Relaxed structures: amorphous Ti59Ge32Al9 oxide

A learned potential made each cell by melting and quenching, and DFT then relaxed it at 0 K.

A cell of the glass, with its volume free (Al4Ge11O68Ti20), relaxed in r2SCAN+rVV10:
103
Lattice="10.7952 0 0 0 10.7952 0 0 0 10.7952" pbc="T T T"
O 5.915 4.598 0.043
O 7.989 9.43 0.003
O 3.525 8.029 0.294
O 5.577 10.253 0.297
Ge 1.9 4.501 0.364
O 9.805 6.071 0.429
O 10.547 8.805 0.565
Ti 1.564 8.576 0.676
O 9.252 0.589 0.803
O 1.207 1.263 0.768
O 5.924 2.354 0.841
Al 4.585 3.748 0.936
O 3.417 5.309 0.996
O 3.719 1.003 1.21
Ti 10.295 2.082 1.156
O 8.757 3.41 1.196
O 5.741 7.781 1.422
O 0.623 4.101 1.467
Ti 5.581 0.706 1.575
Ti 3.858 6.977 1.784
O 1.783 7.09 1.835
Ti 9.623 5.073 1.883
Ge 2.212 0.537 1.973
O 8.398 8.078 1.956
O 2.143 9.632 2.049
Ti 8.897 9.913 2.093
O 7.136 0.009 2.385
O 7.917 5.584 2.393
Ge 7.013 7.053 2.535
O 4.162 3.328 2.636
O 5.234 5.907 2.775
O 10.487 2.03 2.947
O 10.5 9.957 2.868
O 10.505 6.013 3.259
O 3.618 7.776 3.547
O 5.135 0.798 3.569
O 2.244 1.346 3.553
Ti 1.427 6.75 3.714
O 6.382 3.735 3.918
Ge 4.774 4.49 3.878
O 2.763 5.309 3.958
O 6.544 7.882 4.041
O 8.502 9.808 4.151
Ge 3.864 1.766 4.303
Ti 7.03 0.083 4.351
Al 0.592 1.721 4.385
O 9.126 4.129 4.503
O 0.983 8.234 4.523
Ge 4.972 7.396 4.618
Ti 10.346 9.508 4.695
O 7.84 1.593 4.78
Ge 7.615 3.32 5.042
O 3.93 3.346 5.123
Ge 9.808 5.641 5.106
O 0.177 0.273 5.225
O 9.19 7.291 5.157
O 4.994 5.717 5.33
O 1.221 2.947 5.441
O 0.773 5.619 5.394
Ti 2.187 4.412 5.498
O 3.5 0.889 5.812
O 6.203 10.186 5.835
O 4.728 7.9 6.305
O 7.287 3.592 6.697
O 9.828 9.204 6.679
O 9.245 5.536 6.951
O 2.853 5.314 7.068
Ge 4.436 6.258 7.118
Ti 8.983 7.498 7.05
O 7.272 7.864 7.219
O 0.513 7.316 7.36
Ti 6.093 9.319 7.405
O 1.667 9.996 7.438
Ti 3.04 0.482 7.45
O 9.861 2.801 7.514
Al 8.622 4.031 7.719
O 4.235 9.915 7.87
Ti 0.256 9.147 8.071
O 5.607 5.606 8.158
O 3.407 7.248 8.32
Ti 1.702 6.502 8.396
O 7.258 10.316 8.416
O 1.687 1.638 8.494
Ge 10.736 1.879 8.665
O 10.115 0.149 8.841
O 4.06 1.41 8.852
O 9.514 8.016 8.951
O 7.923 4.476 9.308
O 5.434 8.398 9.256
Ti 3.549 8.857 9.325
O 1.503 8.14 9.496
Al 6.576 5.641 9.562
Ti 8.396 0.145 9.663
O 7.748 1.824 9.714
O 1.369 5.266 9.686
Ti 2.875 1.374 10.108
O 2.602 10.271 10.12
O 10.538 2.718 10.155
O 7.321 7.053 10.332
O 3.094 3.204 10.746
Ti 9.173 7.701 10.714
Ge 6.347 8.644 10.735
Ti 7.415 3.256 10.755

A cell of the glass, with its volume free (Al2Ge11O65Ti20), relaxed in r2SCAN+rVV10:
98
Lattice="10.6946 0 0 0 10.6946 0 0 0 10.6946" pbc="T T T"
Ge 2.682 1.723 0.14
O 7.209 2.733 0.204
O 1.841 3.25 0.169
Ti 8.616 7.411 0.203
Al 8.581 3.996 0.41
Ti 3.281 5.858 0.356
O 7.044 8.149 0.431
Ti 10.446 0.091 0.488
O 10.351 4.38 0.542
Ti 3.116 8.973 0.471
O 1.809 0.205 0.614
O 4.523 4.597 0.733
O 4.064 7.487 0.734
O 9.763 9.023 0.652
O 9.172 1.259 0.992
O 4.147 1.855 1.088
O 1.888 5.754 1.448
O 9.752 6.675 1.526
O 6.733 0.057 1.727
Ti 7.559 1.607 1.844
Ge 4.57 3.331 1.936
Al 6.912 9.025 1.926
Ge 0.251 5.386 1.998
O 3.704 10.049 2.079
O 8.37 3.957 2.155
O 0.062 10.424 2.322
O 1.721 8.592 2.403
Ti 10.113 8.487 2.592
O 1.839 1.714 2.698
O 6.102 2.902 2.69
Ti 1.891 10.616 2.709
O 5.956 5.637 2.781
O 8.372 8.557 2.766
O 5.628 8.464 3.035
O 0.459 4.073 3.177
O 3.52 3.808 3.267
Ti 7.242 4.507 3.414
O 0.406 6.681 3.461
Ge 1.907 3.207 3.581
O 8.038 1.574 3.683
O 3.492 6.599 3.689
Ge 1.969 7.439 3.735
Ge 5.209 6.886 3.751
Ti 4.514 9.982 3.772
O 8.271 5.832 4.148
O 5.335 0.78 4.203
O 10.347 9.188 4.37
O 2.772 10.419 4.39
Ti 6.722 1.784 4.825
O 6.697 3.698 5.178
O 1.909 2.767 5.274
O 1.814 8.149 5.342
O 4.534 8.811 5.297
O 5.881 6.537 5.371
O 7.613 8.63 5.352
Ti 8.083 6.88 5.554
O 9.888 7.091 6.045
Ti 0.083 8.878 6.015
O 10.421 4.566 6.067
O 7.18 0.75 6.257
Ti 2.879 9.666 6.281
Ge 0.711 3.178 6.457
O 2.093 5.68 6.519
Ge 7.566 9.79 6.684
O 10.323 1.874 6.823
Ti 5.959 4.648 6.759
O 1.17 10.222 6.796
Ti 5.055 7.838 6.892
O 3.973 0.229 7.022
O 4.479 3.692 6.952
Ge 0.372 6.028 6.956
O 7.679 5.978 7.146
O 9.305 9.763 7.08
O 3.512 8.382 7.522
O 4.871 6.032 7.579
Ti 3.183 4.876 7.693
O 0.84 7.69 7.689
O 6.319 8.995 7.656
O 1.59 3.536 7.988
Ti 10.169 0.587 8.081
O 7.024 3.795 8.07
O 10.42 5.319 8.523
Ti 8.545 5.124 8.595
Ge 4.327 0.427 8.714
O 8.511 0.857 8.758
O 5.855 1.223 8.932
Ti 7.33 2.197 9.122
O 3.102 1.586 9.157
O 9.378 7.572 9.243
O 2.813 5.513 9.322
Ge 0.346 8.239 9.278
O 0.151 9.987 9.334
O 9.067 3.435 9.367
O 0.206 1.672 9.597
Ti 0.454 3.48 9.656
O 4.066 9.82 9.88
O 8.013 5.562 10.304
O 1.684 8.032 10.376

A cell of the glass, with its volume free (Al4Ge10O66Ti20), relaxed in r2SCAN+rVV10:
100
Lattice="10.664 0 0 0 10.664 0 0 0 10.664" pbc="T T T"
O 4.112 10.47 0.01
Ti 1.054 5.479 0.113
Ti 6.402 7.13 0.142
O 9.25 9.513 0.704
O 5.216 2.154 0.856
Ti 7.228 2.631 0.946
O 4.762 7.724 0.958
O 4.546 5.013 1.106
O 8.027 1.144 1.274
O 10.323 6.092 1.325
Ti 9.231 7.597 1.318
Ge 4.875 9.517 1.278
O 1.731 0.1 1.388
O 8.53 3.877 1.432
O 2.147 6.149 1.501
O 7.404 6.423 1.661
O 2.582 3.234 1.992
O 6.411 9.82 1.974
Al 8.134 10.216 2.021
O 0.381 8.261 2.155
Ti 4.43 3.105 2.272
Ti 3.85 6.269 2.429
Ti 1.853 9.445 2.445
O 6.282 3.684 2.517
Ge 7.631 4.877 2.544
O 3.805 9.682 2.742
Al 0.893 6.586 2.813
O 8.558 8.474 2.795
O 0.24 2.233 3.078
Ge 1.492 3.411 3.326
O 5.253 7.094 3.305
O 9.239 0.01 3.404
O 4.206 1.717 3.417
O 3.879 4.795 3.512
O 0.735 4.973 3.596
O 2.431 7.286 3.687
Ti 10.067 8.945 3.955
O 1.029 9.901 3.987
Ge 9.776 1.497 4.187
O 8.038 5.033 4.219
O 10.4 7.06 4.253
Ti 4.201 0.174 4.371
O 8.276 2.292 4.451
O 2.244 3.244 5.005
Ti 5.413 7.571 4.981
O 5.713 0.571 5.219
O 5.585 3.62 5.341
Al 10.623 5.599 5.292
O 7.158 7.352 5.345
O 4.081 8.831 5.299
Ti 7.454 3.644 5.425
Ti 4.015 4.399 5.426
O 2.944 0.539 5.623
Ti 2.612 7.59 5.647
O 9.346 9.135 5.648
O 0.103 1.228 5.671
O 10.214 3.905 5.716
O 4.294 6.319 5.653
O 1.607 5.872 6.037
Ge 8.574 7.701 6.227
Ti 0.908 2.953 6.341
O 1.44 8.802 6.337
Ti 1.566 0.038 6.601
O 9.702 6.437 6.727
Ge 6.167 0.812 6.9
O 7.378 2.055 6.986
O 7.733 4.481 6.954
O 6.53 9.749 7.102
O 3.601 4.425 7.168
O 1.451 1.629 7.604
O 2.784 7.183 7.746
Ge 2.272 5.434 7.776
O 1.155 4.023 7.949
O 7.986 7.775 7.922
O 5.002 1.017 8.18
Ti 8.187 3.29 8.356
O 2.221 10.096 8.353
O 9.794 2.458 8.537
Ge 7.244 9.252 8.592
Ti 1.602 8.381 8.715
Ti 9.388 6.554 8.774
O 10.383 8.808 8.777
O 8.299 10.595 8.995
O 8.937 4.954 9.116
O 0.573 6.465 9.223
Ti 0.799 2.444 9.268
O 4.635 3.422 9.308
O 2.773 5.427 9.619
O 5.777 5.995 9.578
Ti 4.439 1.693 9.783
O 7.205 2.856 9.783
Ge 9.782 10.122 9.8
O 2.623 1.703 9.903
O 6.279 8.78 9.937
O 0.401 0.616 9.954
Ge 4.421 4.952 10.019
O 8.435 7.318 10.302
Al 2.228 10.598 10.294
O 1.992 8.732 10.398
O 0.742 3.756 10.594

A cell of the glass, with its volume free (Al2Ge11O65Ti20), relaxed in r2SCAN+rVV10:
98
Lattice="10.7776 0 0 0 10.7776 0 0 0 10.7776" pbc="T T T"
O 3.758 6.479 0.111
Al 7.832 8.352 0.086
O 1.152 4.946 0.232
Ge 7.962 5.155 0.384
Ti 0.348 9.266 0.402
O 4.361 9.619 0.37
Ti 9.636 1.978 0.595
O 9.316 4.023 0.731
O 8.424 6.798 0.723
O 5.423 1.494 0.762
O 10.101 0.18 0.882
O 3.493 3.646 1.031
Ti 5.289 3.251 1.073
O 7.5 9.737 1.103
Ti 2.953 5.305 1.186
O 5.661 7.519 1.401
O 6.591 4.812 1.465
O 1.728 9.675 1.515
Ge 0.128 4.55 1.718
O 9.932 8.841 1.952
Ge 8.784 10.351 2.098
O 0.178 2.869 2.289
O 3.247 0.996 2.583
O 8.862 1.339 2.631
O 1.63 5.263 2.575
O 9.916 5.635 2.636
Ti 5.788 6.351 2.698
O 4.031 5.753 2.764
O 5.226 3.055 2.933
Ti 9.404 7.318 2.87
Ge 2.165 10.466 3.005
O 7.576 7.425 3.188
O 0.653 0.407 3.635
Ge 3.984 2.139 3.695
Ti 10.379 1.826 3.772
O 8.138 9.978 3.803
O 2.715 3.282 4.128
Ti 2.697 5.03 4.197
O 2.951 9.472 4.184
O 6.491 5.242 4.263
O 9.112 3.946 4.429
O 5.417 7.475 4.386
O 10.076 7.732 4.429
Ge 6.935 8.623 4.375
O 6.957 2.337 4.645
O 5.875 9.972 4.798
Ti 7.433 0.661 5.035
Ge 7.443 3.964 4.963
O 4.468 1.439 5.197
O 1.225 5.33 5.221
O 0.363 2.665 5.338
O 9.265 1.117 5.443
O 4.066 5.371 5.443
Ti 10.477 4.497 5.599
Ti 4.058 9.047 5.588
Ti 5.604 6.048 5.885
O 7.784 8.219 5.903
Al 9.482 7.672 6.05
O 2.967 7.782 6.332
O 9.581 5.932 6.402
O 7.051 4.694 6.583
O 6.77 0.662 6.696
Ge 10.273 1.872 6.835
O 5.407 7.834 6.821
Ti 4.907 1.071 6.912
O 3.94 10.288 6.889
O 9.776 3.591 7.23
O 10.245 8.711 7.22
O 1.098 1.5 7.548
O 4.59 2.744 7.573
O 5.009 5.625 7.798
Ti 3.538 6.916 7.834
Ti 6.889 8.249 7.874
Ti 8.757 5.175 8.045
O 7.993 6.921 8.039
O 9.38 0.864 8.069
O 7.22 2.694 8.159
O 7.804 9.784 8.35
Ti 5.739 3.917 8.354
O 2.033 5.998 8.443
Ti 9.72 9.747 8.521
Ti 7.482 1.085 8.749
O 5.629 0.531 8.951
O 3.855 8.165 9.024
O 10.083 5.657 9.129
Ge 1.27 1.13 9.257
O 7.569 4.854 9.468
O 0.642 10.241 9.481
Ge 0.869 6.152 9.697
O 2.911 1.142 9.786
O 6.393 8.057 9.794
O 5.32 3.751 10.033
O 9.393 8.823 10.082
O 0.226 2.184 10.201
Ti 4.5 0.459 10.395
O 8.17 1.602 10.42
O 0.924 7.61 10.643
Ge 4.737 7.98 10.62

A cell of the glass, with its volume free (Al4Ge11O68Ti20), relaxed in r2SCAN+rVV10:
103
Lattice="10.7868 0 0 0 10.7868 0 0 0 10.7868" pbc="T T T"
O 6.526 5.688 0.139
Ti 10.125 8.441 0.059
O 5.575 0.463 0.196
Ti 0.066 4.629 0.156
O 1.21 0.65 0.648
Ge 10.228 0.849 0.574
Ti 5.274 9.509 0.762
O 9.705 10.015 0.874
O 8.901 4.944 1.038
O 4.095 6.15 1.027
O 2.691 3.368 1.126
O 9.825 7.375 1.469
O 5.233 2.937 1.583
O 3.711 9.014 1.593
O 9.607 2.012 1.721
O 0.521 4.684 1.914
O 6.562 9.355 1.988
O 3.373 0.745 2.139
Ge 8.778 6.241 2.256
Ti 2.951 2.436 2.595
Ti 3.727 6.197 2.753
Ge 2.889 9.976 2.814
O 7.26 6.699 2.854
O 2.041 6.906 2.939
O 1.146 9.733 2.885
Ge 5.806 3.327 3.163
Ti 8.77 2.026 3.344
O 7.499 3.447 3.34
O 7.42 0.804 3.381
O 1.403 2.149 3.448
Ti 1.045 5.497 3.441
O 2.768 4.603 3.535
Ge 7.328 9.82 3.499
O 4.848 7.397 3.647
O 9.796 5.854 3.67
O 8.957 9.203 3.717
O 5.22 4.925 3.76
O 4.439 2.501 3.99
O 9.924 0.799 4.168
Ti 10.67 9.76 4.188
Al 6.306 6.273 4.259
O 3.634 9.875 4.4
O 9.76 3.201 4.744
O 6.34 9.324 4.86
Ti 0.492 1.874 5.019
Ge 4.704 8.608 5.06
Ti 3.693 3.826 5.217
O 0.32 8.2 5.153
Ti 9.495 5.002 5.292
O 0.708 5.244 5.329
O 7.583 5.464 5.315
O 1.018 0.062 5.41
O 2.134 3.102 5.742
O 3.131 7.583 5.662
O 5.644 6.869 5.872
Ge 1.539 7.93 6.312
O 3.315 5.284 6.415
O 4.913 3.259 6.478
Al 1.627 4.564 6.849
O 9.333 6.053 6.831
O 0.032 1.734 6.886
Ti 7.3 6.347 7.076
O 4.668 8.88 7.051
Al 0.591 -0.001 7.178
O 3.578 0.84 7.249
Ti 4.222 6.706 7.223
O 7.63 8.07 7.159
O 9.957 9.781 7.225
O 1.869 9.388 7.354
O 1.25 6.643 7.543
O 0.083 4.169 7.667
O 8.584 2.492 7.818
Ge 3.548 9.982 7.808
Ti 4.17 2.472 7.897
Ge 8.533 9.28 8.048
O 2.613 3.637 8.2
O 5.628 6.178 8.248
Al 9.692 5.312 8.402
O 7.468 10.599 8.413
Ti 10.476 2.485 8.571
O 5.758 1.927 8.702
O 7.899 5.399 8.662
O 1.057 0.752 8.75
Ti 7.644 1.55 8.917
O 3.362 6.983 8.939
Ge 1.545 6.899 9.367
O 8.912 8.431 9.533
O 3.356 10.002 9.58
O 9.503 3.957 9.704
O 10.538 6.229 9.688
O 9.468 1.283 9.814
O 3.423 1.853 9.931
O 4.581 4.019 9.873
Ge 2.231 0.541 10.027
O 0.835 3.092 10.149
Ti 2.789 3.818 10.139
Ti 5.048 6.443 10.215
O 1.077 8.405 10.15
O 5.523 8.16 10.348
Ti 7.743 4.521 10.369
O 1.857 5.452 10.411
O 7.179 2.768 10.497
Ti 5.324 2.21 10.671

A cell of the glass, with its volume free (Al2Ge11O65Ti20), relaxed in r2SCAN+rVV10:
98
Lattice="10.486 0 0 0 10.486 0 0 0 10.486" pbc="T T T"
Ti 7.803 3.933 0.078
O 0.571 9.181 0.053
O 2.833 2.08 0.152
O 7.439 0.187 0.318
Ti 1.545 0.475 0.296
O 9.682 3.652 0.263
Ti 9.217 9.716 0.389
O 1.319 4.936 0.528
O 4.925 6.12 0.708
Ge 3.844 7.475 0.681
O 4.772 8.956 0.89
O 10.2 0.808 0.969
Ti 5.765 10.424 1.102
O 9.689 6.607 1.286
O 7.528 5.035 1.491
O 5.032 1.54 1.574
O 7.901 2.465 1.772
O 2.393 0.358 1.887
O 2.644 7.395 1.934
Ti 3.198 2.023 1.994
O 8.705 9.139 1.997
O 3.278 4.013 2.124
Ti 5.971 5.658 2.111
Ti 9.802 2.273 2.188
O 1.248 2.649 2.169
Ge 8.501 7.413 2.253
Ti 1.514 4.455 2.422
O 6.751 7.285 2.441
O 6.482 0.102 2.909
Ti 6.55 2.185 2.919
O 5.71 3.835 2.883
O 9.921 4.061 3.001
Ge 1.422 7.624 3.132
O 0.562 9.056 3.17
O 0.752 6.039 3.344
O 9.87 1.244 3.587
O 4.572 5.994 3.556
O 3.783 2.151 3.928
O 4.542 8.932 3.916
Ti 4.173 3.994 4.046
O 8.972 7.15 3.959
O 2.291 4.31 4.343
Ti 9.561 5.215 4.343
Al 0.264 10.383 4.271
Ge 5.91 9.917 4.44
O 7.123 2.151 4.6
Ge 4.242 7.36 4.563
O 7.749 5.043 4.665
O 2.425 7.507 4.717
O 1.849 0.3 4.917
O 7.073 8.852 5.143
O 5.205 0.67 5.45
O 5.195 4.141 5.519
O 9.701 9.709 5.54
Ti 3.179 1.122 5.672
O 10.337 4.217 5.682
Ti 8.582 8.006 5.681
Ge 1.552 3.996 5.953
O 10.376 6.963 5.954
O 4.857 6.983 6.123
Ti 6.747 5.12 6.194
Ge 1.557 6.958 6.262
Ti 6.429 2.113 6.362
O 2.362 2.573 6.47
O 2.248 5.421 6.742
O 7.801 6.613 6.842
O 7.386 3.654 6.927
O 9.971 1.503 7.059
O 3.44 0.155 7.209
O 7.17 0.717 7.296
Ge 9.736 10.22 7.312
O 2.558 7.835 7.39
O 8.749 8.681 7.465
O 5.098 2.509 7.633
O 0.75 9.435 7.844
Ti 4.249 6.999 7.925
O 5.392 5.475 8.046
O 5.042 8.529 8.394
O 0.491 3.962 8.472
Ti 9.911 2.45 8.609
Ti 8.718 7.131 8.642
Ge 4.2 10.101 8.635
Ge 4.981 3.865 8.733
O 9.079 0.166 9.015
O 3.281 4.164 9.045
Ge 7.322 0.81 9.07
O 0.112 6.894 9.118
Ti 1.413 8.354 9.092
O 8.047 2.433 9.24
O 0.899 1.741 9.416
O 5.481 0.482 9.515
O 8.473 5.429 9.478
O 3.044 7.201 9.627
O 2.782 9.843 9.682
Ti 1.804 3.515 9.77
O 8.33 8.206 9.968
O 5.984 3.699 10.132
Al 10.13 5.495 10.446
